Relaxed surfaces of Mg3ZnO4 (Pm-3m)

Miller indices refer to the conventional cell with roughly a = 4.2 Å. A slab's termination, or an adsorbate's site, needn't be the most stable one. Unless it was free, the lattice is the bulk crystal's, which may come from another functional.

A (100) slab (9 Mg, 12 O and 3 Zn atoms), relaxed in r2SCAN+rVV10 with the first 8 atoms held:
24
Lattice="4.213 0 0 0 4.213 0 0 0 24.8524" pbc="T T F"
O 0 0 11.373
Mg 2.106 0 11.373
Mg 0 2.106 11.373
O 2.106 2.106 11.373
Zn 0 0 13.479
O 2.106 0 13.479
O 0 2.106 13.479
Mg 2.106 2.106 13.479
O 0 0 7.094
Mg 2.106 0 7.193
Mg 0 2.106 7.193
O 2.106 2.106 7.169
Zn 0 0 9.242
O 2.106 0 9.273
O 0 2.106 9.273
Mg 2.106 2.106 9.273
O 0 0 15.588
Mg 2.106 0 15.59
Mg 0 2.106 15.59
O 2.106 2.106 15.583
Zn 0 0 17.69
O 2.106 0 17.71
O 0 2.106 17.71
Mg 2.106 2.106 17.68

A (110) slab (12 Mg, 16 O and 4 Zn atoms), relaxed in r2SCAN+rVV10:
32
Lattice="4.213 0 0 0 5.958 0 0 0 26.2361" pbc="T T F"
O 0 4.481 7.226
Mg 2.106 4.464 7.347
O 2.106 3.025 8.687
Zn 0 3.064 8.653
Mg 0 5.878 8.711
O 2.106 5.9 8.703
O 0 1.517 10.009
Mg 2.106 1.494 10.013
O 0 4.478 10.219
Mg 2.106 4.466 10.203
Zn 0 0.005 11.642
O 2.106 0.009 11.634
Mg 0 2.963 11.625
O 2.106 2.966 11.633
O 0 1.472 13.081
Mg 2.106 1.484 13.093
Mg 2.106 4.463 13.143
O 0 4.451 13.155
Zn 0 2.984 14.594
O 2.106 2.988 14.602
Mg 0 5.942 14.611
O 2.106 5.945 14.603
O 0 1.499 16.017
Mg 2.106 1.487 16.033
O 0 4.496 16.227
Mg 2.106 4.473 16.223
O 2.106 0.046 17.549
Mg 0 2.899 17.525
O 2.106 2.921 17.533
Zn 0 0.085 17.583
Mg 2.106 1.485 18.889
O 0 1.502 19.01

A (310) slab (24 Mg, 32 O and 8 Zn atoms), relaxed in r2SCAN+rVV10 with the first 24 atoms held:
64
Lattice="4.213 0 0 0 13.3226 0 0 0 24.3119" pbc="T T F"
Zn 0 1.332 10.491
O 2.106 1.332 10.491
Mg 0 7.994 10.491
O 2.106 7.994 10.491
O 0 5.995 11.157
Mg 2.106 5.995 11.157
O 0 12.656 11.157
Mg 2.106 12.656 11.157
Mg 0 3.997 11.823
O 2.106 3.997 11.823
Zn 0 10.658 11.823
O 2.106 10.658 11.823
O 0 1.998 12.489
Mg 2.106 1.998 12.489
O 0 8.66 12.489
Mg 2.106 8.66 12.489
Mg 0 0 13.155
O 2.106 0 13.155
Zn 0 6.661 13.155
O 2.106 6.661 13.155
O 0 4.663 13.821
Mg 2.106 4.663 13.821
O 0 11.324 13.821
Mg 2.106 11.324 13.821
O 0 4.43 7.078
O 0 11.12 7.116
Mg 2.106 4.399 7.193
Mg 2.106 11.056 7.205
Zn 0 9.265 7.841
Mg 0 2.594 7.907
O 2.106 2.576 7.885
O 2.106 9.231 7.863
O 0 0.664 8.479
O 0 7.364 8.505
Mg 2.106 0.703 8.569
Mg 2.106 7.376 8.556
Zn 0 5.354 8.94
O 2.106 5.356 9.016
Mg 0 12.004 9.023
O 2.106 12.002 9.043
O 0 3.351 9.844
O 0 10.01 9.849
Mg 2.106 9.988 9.85
Mg 2.106 3.337 9.852
Zn 0 2.672 14.487
O 2.106 2.653 14.463
Mg 0 9.322 14.468
O 2.106 9.315 14.471
O 0 0.631 15.273
Mg 2.106 0.635 15.307
O 0 7.315 15.29
Mg 2.106 7.3 15.308
Mg 0 5.299 15.761
O 2.106 5.308 15.775
Zn 0 11.966 15.782
O 2.106 11.966 15.793
Mg 2.106 3.399 16.428
Mg 2.106 10.066 16.438
O 0 3.44 16.492
O 0 10.086 16.458
Mg 0 1.572 17.104
Zn 0 8.236 17.134
O 2.106 1.539 17.162
O 2.106 8.207 17.186

A (210) slab (18 Mg, 24 O and 6 Zn atoms), relaxed in r2SCAN+rVV10 with the first 16 atoms held:
48
Lattice="4.213 0 0 0 9.4205 0 0 0 24.6825" pbc="T T F"
O 0 0 10.928
Mg 2.106 0 10.928
Mg 0 4.71 10.928
O 2.106 4.71 10.928
O 0 2.826 11.87
Mg 2.106 2.826 11.87
Zn 0 7.536 11.87
O 2.106 7.536 11.87
Mg 0 0.942 12.812
O 2.106 0.942 12.812
O 0 5.652 12.812
Mg 2.106 5.652 12.812
Zn 0 3.768 13.754
O 2.106 3.768 13.754
O 0 8.478 13.754
Mg 2.106 8.478 13.754
O 0 7.399 7.149
O 2.106 2.685 7.185
Mg 0 2.667 7.261
Mg 2.106 7.341 7.252
O 0 0.924 8.151
Mg 2.106 0.989 8.202
Zn 0 5.694 8.15
O 2.106 5.654 8.187
Mg 2.106 3.794 8.933
Mg 0 8.483 8.946
O 0 3.813 8.953
O 2.106 8.494 8.962
Zn 0 1.868 10.009
O 2.106 1.899 10.024
O 0 6.615 10.02
Mg 2.106 6.585 10.025
O 0 1.875 14.659
Mg 2.106 1.889 14.659
Mg 0 6.604 14.657
O 2.106 6.585 14.665
O 0 4.712 15.731
Mg 2.106 4.703 15.746
O 2.106 9.409 15.746
Zn 0 0.018 15.816
Mg 0 2.811 16.481
O 2.106 2.835 16.48
O 0 7.538 16.51
Mg 2.106 7.501 16.489
Mg 2.106 1.157 17.448
Zn 0 5.831 17.462
O 2.106 5.803 17.517
O 0 1.134 17.561
